Relaxed crystal structures

Lu3MgCo2 (P4/mmm), relaxed in r2SCAN:
{"group": "P4/mmm", "cell": {"a": 3.318, "c": 11.27}, "sites": [["Lu", "1a", 0, 0, 0], ["Lu", "2g", 0, 0, 0.2863], ["Mg", "1d", 0.5, 0.5, 0.5], ["Co", "2h", 0.5, 0.5, 0.1508]]}

ZrTiTe3 (P21/m), relaxed in r2SCAN:
{"group": "P2_1/m", "cell": {"a": 7.067, "b": 3.948, "c": 10.118, "beta": 104.17}, "sites": [["Zr", "2e", 0.2295, 0.25, 0.0008], ["Ti", "2e", 0.3786, 0.25, 0.359], ["Te", "2e", 0.516, 0.25, 0.8232], ["Te", "2e", 0.758, 0.25, 0.4988], ["Te", "2e", 0.9831, 0.25, 0.1882]]}
